Relaxed point defects in SeS3Cd4 (Pm-3m)

Each is one defect in a periodic cell, named by the atoms that it adds and removes. Nearby atoms may have rearranged, and its site needn't be the most stable one. Unless it was free, the lattice is the bulk crystal's, which may come from another functional.

One S vacancy (Cd24S17Se6, charge +2), loosely relaxed in r2SCAN+rVV10:
47
Lattice="-5.4884 -5.4884 5.4884 -5.4884 5.4884 5.4884 -5.4884 0 -10.9767" pbc="T T T"
Cd -5.481 -0.129 -8.235
S -8.213 0.137 -8.196
S -8.188 -2.746 -5.557
Se -5.472 0.119 -5.608
Cd -8.228 0.002 -5.491
Cd -10.972 2.744 -5.484
Se -11.003 -5.374 -5.378
Se -10.988 -0.115 -5.375
S -8.276 2.75 -5.427
S -8.252 -0.133 -2.789
Cd -5.492 0.002 -2.76
S -2.755 0.008 -2.751
Cd -8.223 2.74 -2.755
Cd -8.034 -2.741 -2.711
S -13.69 -0.136 -2.712
Cd -10.984 0.134 -2.745
S -10.975 2.745 -2.748
S -5.513 2.752 -2.692
Se -10.948 -0.108 -0.117
S -8.261 2.746 -0.087
S -8.224 -2.742 -0.016
Cd -5.482 -2.741 -0.026
Cd -13.721 0.003 -0.003
Cd -8.214 0.005 0.012
Se -5.486 0.003 -0.006
Cd -2.76 -0.002 -0.02
Cd -5.495 2.746 0.02
Cd -10.976 2.753 -0.014
Cd -10.969 -2.743 0.177
S -5.461 -2.751 2.685
Cd -8.233 -2.742 2.743
Cd -2.749 -2.735 2.745
Cd -10.975 0.001 2.733
S -8.218 -0.003 2.744
Cd -5.481 0.001 2.749
S -13.749 0.142 2.705
S -10.864 2.738 2.657
Cd -8.232 2.747 2.741
Cd -2.938 2.745 2.704
S -5.598 2.753 2.822
Cd -5.493 -2.745 5.302
S -8.241 -2.743 5.499
Cd -13.708 0.001 5.496
Se -10.977 0.002 5.485
Cd -8.246 0.003 5.473
S -8.2 2.746 5.567
Cd -10.975 0.002 8.236

One Se vacancy (Cd24S18Se5, charge +2), relaxed in r2SCAN+rVV10:
47
Lattice="-5.4884 -5.4884 5.4884 -5.4884 5.4884 5.4884 -5.4884 0 -10.9767" pbc="T T T"
Cd -5.466 0.001 -8.195
S -8.226 -2.858 -5.55
Cd -8.23 -0.006 -5.505
Se -5.504 0.009 -5.479
S -8.246 2.862 -5.542
S -10.93 -2.915 -2.928
S -10.944 2.917 -2.932
Cd -10.986 0.006 -2.775
S -8.243 -0.001 -2.821
Cd -8.222 -2.741 -2.737
Cd -5.488 -0.001 -2.73
S -2.764 -0.002 -2.703
Cd -8.22 2.742 -2.744
Se -10.893 -0.01 -0.095
S -8.211 -2.768 0
Cd -5.483 -2.75 -0.04
Cd -10.979 -2.748 0.027
Cd -13.634 0.001 0.014
Cd -8.234 -0.001 0
Cd -2.829 -0.002 -0.024
Cd -10.978 2.747 0.025
S -8.248 2.766 -0.014
Cd -5.483 2.75 -0.042
Se -5.57 0.01 0.081
S -10.972 -2.74 2.736
Cd -8.242 -2.743 2.734
Cd -2.742 -2.743 2.742
S -13.697 0.002 2.692
Cd -10.976 0.001 2.72
S -10.972 2.74 2.736
Cd -8.241 2.742 2.725
Cd -2.743 2.743 2.742
S -8.212 0 2.81
Cd -5.478 -0.008 2.769
S -2.776 0.006 2.768
S -5.522 -2.916 2.923
S -5.536 2.913 2.92
S -8.219 -2.864 5.538
Cd -5.49 -2.72 5.486
Cd -13.717 0 5.485
Se -10.953 -0.011 5.469
Cd -8.235 0.005 5.499
Se -5.493 0 5.49
Cd -5.484 2.717 5.48
S -8.239 2.86 5.548
Cd -10.992 -0.002 8.18
S -8.206 -0.006 8.207

One Cd vacancy (Cd23S18Se6, charge -2), loosely relaxed in r2SCAN+rVV10:
47
Lattice="-5.4884 -5.4884 5.4884 -5.4884 5.4884 5.4884 -5.4884 0 -10.9767" pbc="T T T"
Cd -5.447 -0.002 -8.271
Cd -10.927 -2.773 -5.496
S -8.231 -2.63 -5.492
Cd -8.232 -0.001 -5.497
Se -5.459 -0.004 -5.49
S -8.226 2.627 -5.509
Cd -10.927 2.768 -5.496
Cd -8.238 -2.784 -2.795
S -10.97 -2.747 -2.752
S -2.739 0.004 -2.782
S -10.966 2.743 -2.755
Cd -8.237 2.78 -2.803
Cd -13.713 -2.707 -2.714
S -5.514 -2.734 -2.732
Cd -11.01 -0.001 -2.715
S -8.251 0.008 -2.709
Cd -5.509 -0.001 -2.747
Cd -13.712 2.707 -2.706
S -5.509 2.732 -2.73
Cd -11.025 -2.716 -0.004
S -8.243 -2.718 0.023
Cd -5.491 -2.743 -0.007
Se -16.373 -0.001 -0.024
Se -11.067 0.002 0.014
Cd -8.331 0.001 -0.015
Se -5.497 -0.001 0.003
Cd -2.648 -0.001 -0.001
Cd -11.027 2.715 -0.006
S -8.238 2.716 0.04
Cd -5.493 2.74 -0.005
Cd -8.233 -2.746 2.739
S -5.477 -2.732 2.727
Cd -11.035 0 2.717
Cd -5.462 -0.003 2.742
S -2.716 -0.012 2.692
Cd -8.231 2.743 2.74
S -5.469 2.728 2.731
S -13.726 -0.009 2.843
S -8.255 -0.007 2.786
S -8.235 2.772 5.446
S -8.233 -2.773 5.464
Cd -13.719 0.001 5.477
Se -10.983 -0.002 5.494
Cd -8.234 0 5.491
Se -5.514 -0.002 5.478
S -8.215 0.008 8.122
Cd -10.906 -0.005 8.255

One interstitial S atom (Cd24S19Se6, charge -2), loosely relaxed in r2SCAN+rVV10:
49
Lattice="-5.4884 -5.4884 5.4884 -5.4884 5.4884 5.4884 -5.4884 0 -10.9767" pbc="T T T"
Cd -5.602 -0.079 -8.264
S -7.954 -2.345 -5.834
Se -5.397 0.132 -5.576
Cd -8.189 0.124 -5.528
S -8.294 2.751 -5.417
S -9.514 -4.118 -4.025
S -2.778 -0.069 -2.846
Cd -5.483 -0.027 -2.806
S -10.911 2.747 -2.807
S -5.517 -2.698 -2.732
Cd -8.139 -2.637 -2.652
S -8.222 0.023 -2.74
Cd -11.007 0.117 -2.698
S -5.336 2.619 -2.739
Cd -8.217 2.658 -2.715
S -11.309 -2.352 -2.443
Cd -13.743 -0.078 -0.095
Cd -5.563 2.715 -0.05
Cd -5.503 -2.792 -0.022
S -8.186 -2.691 -0.011
Cd -8.29 -0.031 0.02
Se -5.507 -0.029 -0.034
Cd -2.864 0.03 -0.03
Cd -10.936 2.844 -0.016
Cd -10.999 -2.643 0.064
Se -11.042 0.12 0.113
S -8.259 2.592 0.132
Cd -8.201 5.449 0.064
S -2.734 0.1 2.616
S -5.453 2.606 2.641
Cd -2.73 -2.672 2.655
Cd -5.474 -0.033 2.733
Cd -8.21 -2.778 2.762
S -5.552 -2.701 2.765
Cd -10.878 -0.001 2.791
S -8.254 -0.01 2.782
Cd -8.178 2.728 2.789
S -13.328 -0.397 3.117
Se -5.822 5.151 5.209
Cd -5.52 -2.824 5.447
S -8.18 -2.726 5.465
Se -5.487 -0.054 5.485
Cd -8.198 -0.036 5.512
S -8.351 2.641 5.481
Cd -5.485 2.614 5.465
Se -10.899 -0.063 5.577
Cd -8.299 -2.682 8.223
Cd -10.981 0.008 8.186
S -8.323 0.134 8.282

One interstitial Se atom (Cd24S18Se7, charge -2), relaxed in r2SCAN+rVV10:
49
Lattice="-5.4884 -5.4884 5.4884 -5.4884 5.4884 5.4884 -5.4884 0 -10.9767" pbc="T T T"
Cd -5.672 -0.149 -8.22
S -7.934 -2.348 -5.837
Se -5.399 0.135 -5.557
Se -10.969 -0.054 -5.49
Cd -8.194 0.112 -5.519
S -8.301 2.721 -5.415
Se -9.51 -4.106 -4.017
S -2.776 -0.053 -2.846
Cd -5.476 -0.02 -2.803
S -10.902 2.716 -2.807
S -5.475 -2.697 -2.724
S -8.225 0.044 -2.735
Cd -10.999 0.103 -2.703
S -5.346 2.626 -2.739
Cd -8.219 2.671 -2.72
Cd -8.062 -2.568 -2.585
S -11.327 -2.357 -2.434
Cd -13.697 -0.146 -0.16
Cd -5.562 2.72 -0.052
Cd -5.499 -2.786 -0.018
S -8.185 -2.686 0.019
Cd -8.284 -0.021 0.034
Se -5.516 -0.032 -0.04
Cd -2.874 0.026 -0.035
Cd -10.92 2.841 -0.01
Cd -10.993 -2.647 0.069
Se -11.021 0.123 0.111
S -8.251 2.599 0.135
Cd -8.204 5.463 0.066
S -2.768 0.096 2.611
S -5.46 2.609 2.635
S -5.554 -2.699 2.744
Cd -2.743 -2.686 2.653
Cd -5.49 -0.029 2.728
Cd -2.826 2.792 2.724
Cd -8.217 -2.772 2.763
Cd -10.867 0.008 2.787
S -8.248 -0.012 2.787
Cd -8.172 2.735 2.791
S -13.315 -0.389 3.124
Se -5.818 5.16 5.206
Cd -5.587 -2.793 5.387
S -8.215 -2.725 5.457
Cd -8.197 -0.035 5.509
S -8.347 2.641 5.479
Cd -5.489 2.61 5.472
Se -10.901 -0.05 5.574
Cd -10.974 0.006 8.179
S -8.32 0.133 8.252

One interstitial Cd atom (Cd25S18Se6, charge +2), loosely relaxed in r2SCAN+rVV10:
49
Lattice="-5.4884 -5.4884 5.4884 -5.4884 5.4884 5.4884 -5.4884 0 -10.9767" pbc="T T T"
Cd -5.801 -0.331 -8.159
S -8.094 -2.681 -5.623
Cd -8.252 -0.054 -5.464
Se -5.48 -0.027 -5.522
S -8.315 2.652 -5.464
Se -10.927 -5.415 -5.415
Cd -9.408 -3.773 -3.85
Cd -10.956 -0.053 -2.775
S -8.272 0.069 -2.771
Cd -5.367 0.098 -2.771
S -10.953 2.628 -2.794
S -5.538 2.729 -2.779
S -2.675 0.035 -2.734
Cd -8.25 2.807 -2.748
S -11.18 -2.651 -2.578
Cd -7.675 -2.281 -2.233
Cd -13.647 -0.292 -0.294
Cd -8.23 -5.44 0.042
Cd -10.948 -2.779 0.035
Cd -5.356 -2.778 0.003
Se -5.559 -0.052 -0.042
Se -11.015 0.002 0.024
Cd -2.809 -0.026 -0.006
Cd -10.942 2.713 0.015
Cd -5.576 2.731 -0.036
S -8.224 2.755 0.008
S -8.274 -2.733 0.126
Cd -8.282 0.086 0.069
S -5.489 -2.788 2.634
Cd -10.961 0.028 2.72
Cd -5.543 -0.002 2.702
S -2.852 -0.029 2.714
Cd -2.812 2.654 2.689
S -10.78 2.787 2.738
Cd -8.12 2.785 2.747
Cd -8.296 -2.703 2.775
S -8.228 0.007 2.762
S -5.477 2.764 2.765
S -13.621 -0.01 2.871
Cd -5.852 -2.728 5.15
Se -10.95 0 5.44
Cd -8.241 0.025 5.448
S -8.388 -2.812 5.462
Se -5.516 -0.134 5.451
Cd -5.475 2.66 5.476
S -8.13 2.788 5.495
S -8.274 -0.023 8.136
Cd -10.968 -0.02 8.173
Cd -8.294 2.663 8.196

S in place of one Cd atom (Cd23S19Se6, charge +2), loosely relaxed in r2SCAN+rVV10:
48
Lattice="-5.4884 -5.4884 5.4884 -5.4884 5.4884 5.4884 -5.4884 0 -10.9767" pbc="T T T"
S -8.149 -0.132 -8.247
Cd -5.45 0.065 -8.219
Cd -8.238 2.753 -8.212
Cd -8.244 0.115 -5.644
Se -10.957 -0.033 -5.487
Se -5.542 -0.065 -5.437
S -8.263 2.711 -5.414
S -8.208 -2.658 -5.095
S -7.928 -2.401 -3.048
S -2.697 -0.148 -2.857
S -5.873 -2.679 -2.781
S -8.199 -0.35 -2.783
S -10.975 2.616 -2.752
S -11.176 -2.724 -2.699
Cd -11.063 -0.054 -2.734
Cd -5.302 0.116 -2.739
S -5.574 2.707 -2.739
Cd -8.247 2.924 -2.743
Cd -8.245 -5.378 -0.059
S -8.206 2.588 -0.053
Cd -10.833 2.74 -0.134
Cd -10.94 -2.752 -0.032
Se -5.489 -0.066 -0.04
Se -16.431 0.005 -0.002
Se -11.042 0.035 0.041
Cd -2.743 -0.007 -0.015
Cd -5.488 2.73 -0.016
Cd -5.546 -2.76 0.117
Cd -13.728 -0.072 0.051
Cd -8.246 -0.061 0.078
S -8.284 -2.707 0.226
Cd -11.026 -0.082 2.741
Cd -5.489 -0.021 2.738
Cd -8.024 2.727 2.676
S -5.343 2.69 2.686
Cd -8.212 -2.71 2.785
S -5.424 -2.728 2.832
S -13.79 -0.016 2.803
S -8.304 0.11 2.778
S -8.272 -2.779 5.389
S -8.231 2.757 5.356
Se -10.972 0.019 5.454
Cd -8.226 -0.001 5.502
Cd -5.506 2.732 5.481
Cd -5.589 -2.75 5.567
Cd -8.222 2.73 8.009
Cd -10.97 0.007 8.231
S -8.28 0.091 8.278

S in place of one Cd atom (Cd23S19Se6, charge +3, atomic moments summing to 0.7 μB), loosely relaxed in r2SCAN+rVV10:
48
Lattice="-5.4884 -5.4884 5.4884 -5.4884 5.4884 5.4884 -5.4884 0 -10.9767" pbc="T T T"
Cd -5.592 -0.009 -8.233
Cd -8.258 0.257 -5.582
Se -10.949 -5.464 -5.472
Se -10.918 -0.118 -5.512
Se -5.597 -0.093 -5.476
Cd -10.955 2.736 -5.501
S -8.292 2.788 -5.44
S -8.267 -3.08 -5.34
Cd -2.741 0.006 -5.271
Cd -11.032 -0.011 -2.75
Cd -5.421 0 -2.75
Cd -8.215 2.705 -2.8
S -5.478 2.717 -2.802
S -11.036 -2.794 -2.701
Cd -13.716 -2.654 -2.719
S -2.672 -0.041 -2.662
S -10.992 2.768 -2.708
Cd -8.198 -2.602 -2.61
S -8.351 -0.007 -2.64
S -8.179 2.895 -0.144
S -8.3 -2.884 -0.008
Cd -11.022 -2.757 -0.019
Cd -5.474 -2.773 -0.014
Cd -8.227 0.001 -0.033
Se -5.479 -0.044 -0.047
Cd -2.738 -0.012 0.024
Cd -10.824 2.717 -0.028
Cd -5.479 2.72 -0.002
Se -11.109 0.026 0.052
S -13.718 0.376 0.383
S -13.742 0.126 2.429
S -8.179 0.034 2.551
S -5.477 -2.779 2.685
S -2.778 -0.088 2.73
Cd -10.812 -0.029 2.748
Cd -5.484 -0.016 2.719
S -10.97 2.743 2.725
Cd -8.191 2.738 2.743
S -5.424 2.725 2.705
Cd -8.21 -2.746 2.76
S -8.274 -2.731 5.443
Se -10.969 -0.01 5.401
S -8.131 2.706 5.418
Cd -5.625 -2.786 5.465
Cd -8.224 0.004 5.58
Cd -8.228 2.724 8.138
Cd -10.903 -0.025 8.243
S -8.212 0.045 8.187

Se in place of one Cd atom (Cd23S18Se7, charge +2), relaxed in r2SCAN+rVV10:
48
Lattice="-5.4884 -5.4884 5.4884 -5.4884 5.4884 5.4884 -5.4884 0 -10.9767" pbc="T T T"
S -8.197 -0.057 -8.262
Cd -5.481 -0.005 -8.223
S -8.219 -3.027 -5.504
Se -10.911 -0.071 -5.502
Se -5.534 -0.08 -5.493
Cd -8.229 0.255 -5.478
S -8.211 2.839 -5.522
Cd -2.757 0.004 -5.388
Cd -10.96 -0.005 -2.769
S -10.921 2.725 -2.782
S -5.505 2.724 -2.773
Cd -8.223 2.791 -2.752
S -10.991 -2.756 -2.743
Cd -8.227 -2.716 -2.687
S -8.235 -0.044 -2.742
Cd -5.479 -0.009 -2.732
S -2.74 -0.002 -2.608
S -13.699 0.071 -2.564
Cd -10.974 -2.763 -0.009
S -8.275 -2.815 -0.004
Cd -5.487 -2.76 0
Se -16.39 0.018 -0.013
Se -11.041 0.011 -0.007
Cd -8.209 -0.004 -0.038
Se -5.49 -0.019 0.012
Cd -2.763 -0.008 0.038
Se -13.713 0.197 -0.022
Cd -10.889 2.728 0.007
Cd -5.491 2.724 -0.004
S -8.208 2.798 -0.031
S -8.259 -0.01 2.632
S -13.727 0.056 2.578
S -5.513 -2.753 2.743
Cd -8.235 -2.747 2.739
Cd -2.747 -2.711 2.68
Cd -5.495 -0.007 2.735
Cd -8.229 2.743 2.741
Cd -10.971 -0.005 2.756
S -10.964 2.738 2.755
S -5.483 2.727 2.782
Cd -8.226 -0.002 5.359
Cd -5.577 -2.753 5.482
S -8.27 -2.659 5.544
Se -10.999 -0.016 5.495
S -8.205 2.64 5.497
Cd -5.49 2.732 5.49
Cd -8.233 -2.709 8.235
Cd -10.989 -0.006 8.215

Cd in place of one S atom (Cd25S17Se6, charge +2), relaxed in r2SCAN+rVV10:
48
Lattice="-5.4884 -5.4884 5.4884 -5.4884 5.4884 5.4884 -5.4884 0 -10.9767" pbc="T T T"
Cd -5.488 -0.174 -8.237
S -8.263 -0.001 -8.196
Se -5.465 0.077 -5.578
Cd -8.234 -0.003 -5.492
S -8.254 2.736 -5.539
Se -11.004 -5.419 -5.41
S -8.208 -2.74 -5.445
Se -11 -0.084 -5.408
Cd -7.998 -2.749 -2.761
S -8.201 -0.005 -2.789
Cd -10.971 -2.745 -2.747
S -13.746 -0.003 -2.703
Cd -5.469 0.005 -2.745
S -2.754 0.071 -2.748
Cd -10.981 0.174 -2.747
S -10.974 2.745 -2.748
Cd -8.202 2.741 -2.725
S -5.492 2.751 -2.69
S -8.221 -2.747 -0.104
Se -10.95 -0.077 -0.084
Cd -5.482 -2.747 -0.034
Cd -13.722 -0.003 -0.004
Cd -8.217 -0.004 -0.012
Se -5.487 -0.003 -0.003
Cd -2.759 0.001 0.006
Cd -10.961 2.746 -0.006
S -8.238 2.742 -0.002
Cd -5.49 2.741 0.025
Cd -10.974 -2.744 0.236
S -5.483 -2.755 2.681
Cd -8.23 -2.747 2.74
Cd -2.771 -2.746 2.717
S -8.224 -0.076 2.742
S -13.697 -0.002 2.694
Cd -10.956 -0.006 2.747
Cd -5.509 -0.01 2.739
S -10.877 2.735 2.674
Cd -8.229 2.742 2.74
S -5.581 2.748 2.807
Cd -2.97 2.743 2.753
Cd -5.486 -2.75 5.244
Cd -13.707 0.003 5.478
Se -10.976 -0.003 5.487
Cd -8.246 -0.007 5.49
S -8.224 2.74 5.483
Cd -5.499 2.737 5.485
S -8.241 -2.746 5.585
Cd -10.999 0.001 8.226

Cd in place of one Se atom (Cd25S18Se5, charge +2), relaxed in r2SCAN+rVV10:
48
Lattice="-5.4884 -5.4884 5.4884 -5.4884 5.4884 5.4884 -5.4884 0 -10.9767" pbc="T T T"
Cd -5.477 0.004 -8.098
S -8.211 -2.819 -5.537
Cd -10.972 -2.635 -5.489
Cd -8.223 -0.004 -5.488
Cd -2.746 0 -5.491
S -8.221 2.818 -5.544
Se -5.507 0.012 -5.45
S -10.937 -2.852 -2.863
S -10.945 2.86 -2.863
S -13.683 0.005 -2.77
Cd -10.963 0.007 -2.77
S -8.243 0.002 -2.787
Cd -8.217 2.744 -2.753
Cd -8.218 -2.748 -2.747
S -5.489 -2.741 -2.744
Cd -5.485 -0.001 -2.712
S -2.757 0.003 -2.7
Cd -13.714 2.745 -2.749
S -5.489 2.742 -2.743
Se -10.9 -0.006 -0.073
S -8.219 -2.775 0.002
Cd -10.954 -2.747 0.033
Cd -5.5 -2.748 -0.033
Cd -13.579 -0.003 -0.001
Cd -8.229 0 -0.006
Cd -2.885 0.004 -0.003
Cd -5.503 2.747 -0.038
Cd -10.957 2.754 0.029
S -8.244 2.776 -0.003
Se -5.565 0.008 0.07
Cd -8.239 -2.745 2.746
S -13.702 -0.003 2.698
Cd -10.974 0.002 2.703
Cd -8.24 2.747 2.741
S -8.224 -0.002 2.784
Cd -5.494 -0.004 2.76
S -2.763 -0.005 2.755
S -5.509 -2.861 2.856
S -5.519 2.856 2.851
Se -10.961 -0.008 5.439
Cd -5.487 -5.479 5.486
S -8.233 -2.813 5.532
Cd -8.233 0.004 5.482
Se -5.479 0.005 5.479
Cd -5.481 2.65 5.481
S -8.244 2.817 5.524
Cd -10.981 -0.004 8.093
Cd -8.228 -2.744 8.228
